Relaxed point defects in SiNi2V5 (Pmm2)

Each is one defect in a periodic cell, named by the atoms that it adds and removes. Nearby atoms may have rearranged, and its site needn't be the most stable one. Unless it was free, the lattice is the bulk crystal's, which may come from another functional.

One V vacancy (Ni16Si8V39, net moment 1.5 μB), relaxed in r2SCAN:
63
Lattice="0 0 9.4053 -9.1175 0 -4.7027 0 -9.1193 4.7027" pbc="T T T"
Ni -6.911 -2.256 -2.389
V -5.811 0 -2.24
V -9.101 -2.308 -1.263
V -6.848 -5.702 0.017
Si -4.56 -4.554 0.004
Si -4.546 0 0.023
V -6.829 -3.403 0.057
V -6.831 -1.133 0.056
V -2.255 -1.14 0.065
Ni -9.116 -6.759 1.1
Ni -4.546 -2.261 1.127
Ni -6.911 -6.863 2.313
Ni -6.827 -2.277 2.307
Ni -2.216 -2.248 2.307
V -5.707 -4.616 2.402
V -1.143 -4.57 2.398
V -7.984 -4.544 2.392
V -3.419 -4.521 2.397
V -7.959 0 2.409
V -5.695 0 2.414
V -3.338 0 2.439
V -0.709 0 2.354
V -4.567 -6.861 3.442
V -9.101 -6.811 3.44
V -4.563 -2.267 3.449
V -2.281 -5.711 4.73
Si -4.56 -4.565 4.707
Si -0.004 -4.545 4.706
V -6.848 -3.418 4.72
V -2.286 -3.409 4.745
V -2.281 -1.133 4.726
Si -4.588 0 4.727
V -6.831 -7.986 4.759
V -2.255 -7.979 4.767
V -6.829 -5.716 4.76
V -6.877 -1.154 4.773
Si -0.004 0 4.797
Ni -4.546 -6.858 5.829
Ni -9.116 -2.36 5.802
Ni -4.566 -2.272 5.824
Ni -0.003 -2.283 5.822
Ni -2.216 -6.871 7.009
Ni -6.827 -6.843 7.01
Ni -2.299 -2.278 6.999
V -7.984 -4.576 7.095
V -3.419 -4.598 7.1
V -5.707 -4.503 7.104
V -1.143 -4.55 7.101
V -3.46 0 7.095
V -1.167 0 7.102
V -4.567 -2.258 8.144
V -0.016 -2.287 8.148
V -4.563 -6.852 8.151
Si 0.001 0 9.322
V -2.281 -7.986 9.429
V -2.286 -5.71 9.447
Si -0.004 -4.575 9.408
V -2.281 -3.409 9.433
V -6.877 -7.965 9.476
Ni -4.566 -6.847 10.527
Ni -0.003 -6.837 10.525
Ni -2.299 -6.841 11.702
V -0.016 -6.833 12.851

One Ni vacancy (Ni15Si8V40, net moment 0.6 μB), relaxed in r2SCAN:
63
Lattice="0 0 9.4053 -9.1175 0 -4.7027 0 -9.1193 4.7027" pbc="T T T"
V -7.958 -0.028 -2.32
V -5.693 -0.008 -2.302
Si -4.554 -4.561 0.007
V -6.828 -3.403 0.036
V -2.29 -1.157 0.036
V -6.846 -1.136 0.041
V -6.822 -5.701 0.056
Ni -4.559 -2.28 1.12
Ni -6.79 -6.839 2.29
Ni -6.839 -2.27 2.296
Ni -2.278 -2.29 2.296
V -5.693 -4.552 2.401
V -3.413 -4.566 2.404
V -1.13 -4.576 2.396
V -7.958 -4.532 2.383
V -3.424 -0.008 2.401
V -1.159 -0.028 2.383
V -4.548 -6.839 3.45
V -4.559 -2.28 3.45
V 0 -2.27 3.451
V 0 -6.839 3.639
Si -4.564 -9.118 4.71
V -6.842 -7.965 4.724
V -6.842 -5.714 4.724
Si -4.564 -4.561 4.71
Si 0 -4.506 4.699
V -6.846 -3.424 4.744
V -2.29 -3.403 4.738
V -6.828 -1.157 4.738
V -2.272 -1.136 4.744
V -2.295 -7.978 4.759
V -2.295 -5.701 4.759
Ni -4.601 -6.839 5.826
Ni -4.559 -2.28 5.823
Ni 0 -2.259 5.82
Ni -6.858 -6.839 7.02
Ni -2.328 -6.839 6.993
Ni -6.839 -2.29 6.999
Ni -2.278 -2.27 6.999
V -7.987 -9.103 7.098
V -5.704 -9.113 7.106
V -7.987 -4.576 7.098
V -5.704 -4.566 7.106
V -3.424 -4.552 7.104
V -1.159 -4.532 7.086
V 0 -6.839 7.949
V -4.569 -6.839 8.152
V -4.559 -2.28 8.153
V 0 -2.29 8.153
Si -4.554 -9.118 9.413
Si 0 -9.067 9.389
V -2.276 -7.965 9.427
V -2.276 -5.714 9.427
Si 0 -4.612 9.389
V -2.272 -3.424 9.446
Si 0 -0.054 9.402
V -6.822 -7.978 9.461
Ni -4.517 -6.839 10.528
Ni 0 -6.839 10.514
Ni 0 -2.301 10.523
Ni -2.259 -6.839 11.723
V -3.413 -9.113 11.809
V -1.13 -9.103 11.801

One Si vacancy (Ni16Si7V40), relaxed in r2SCAN:
63
Lattice="0 0 9.4053 -9.1175 0 -4.7027 0 -9.1193 4.7027" pbc="T T T"
V -7.967 0 -2.302
V -5.705 0 -2.294
Si -4.559 -4.56 0.006
V -6.837 -3.424 0.039
V -6.829 -1.147 0.031
Si -4.54 0 0.011
V -6.839 -5.721 0.056
V -2.235 -1.117 0.052
Ni -4.556 -2.273 1.126
Ni -6.844 -6.84 2.309
Ni -6.85 -2.269 2.31
Ni -2.274 -2.28 2.309
V -8.03 0 2.288
V -5.701 -4.56 2.403
V -3.416 -4.56 2.403
V -1.149 -4.579 2.411
V -7.969 -4.541 2.411
V -5.737 0 2.413
V -3.412 0 2.408
V -1.15 0 2.401
V 0 -2.291 3.438
V -4.548 -6.84 3.453
V -4.569 -2.28 3.453
V -6.829 -7.972 4.734
V -6.837 -5.695 4.742
Si -4.559 -4.56 4.709
Si 0 -4.561 4.708
V -2.28 -3.424 4.742
V -2.289 -1.147 4.734
Si -4.578 0 4.714
Si 0 0 4.657
V -2.235 -8.002 4.755
V -2.279 -5.721 4.759
V -6.839 -3.398 4.759
V -6.882 -1.117 4.755
Ni -4.556 -6.846 5.828
Ni 0 -6.753 5.833
Ni -4.561 -2.273 5.828
Ni 0 -2.31 5.811
Ni -6.85 -6.85 7.013
Ni -2.274 -6.84 7.011
Ni -6.844 -2.28 7.011
Ni -2.268 -2.269 7.013
V -1.088 0 6.991
V -7.969 -4.579 7.114
V -5.701 -4.56 7.106
V -3.416 -4.56 7.106
V -1.149 -4.541 7.114
V -3.38 0 7.116
V 0 -6.828 8.141
V -4.569 -6.84 8.156
V -4.548 -2.28 8.156
V 0 -2.251 8.182
V -2.289 -7.972 9.436
V -2.28 -5.695 9.444
Si 0 -4.558 9.41
V -6.882 -8.002 9.457
V -2.279 -3.398 9.461
Ni -4.561 -6.846 10.531
Ni 0 -6.809 10.513
Ni 0 -2.366 10.535
Ni -2.268 -6.85 11.716
V 0 -6.869 12.885
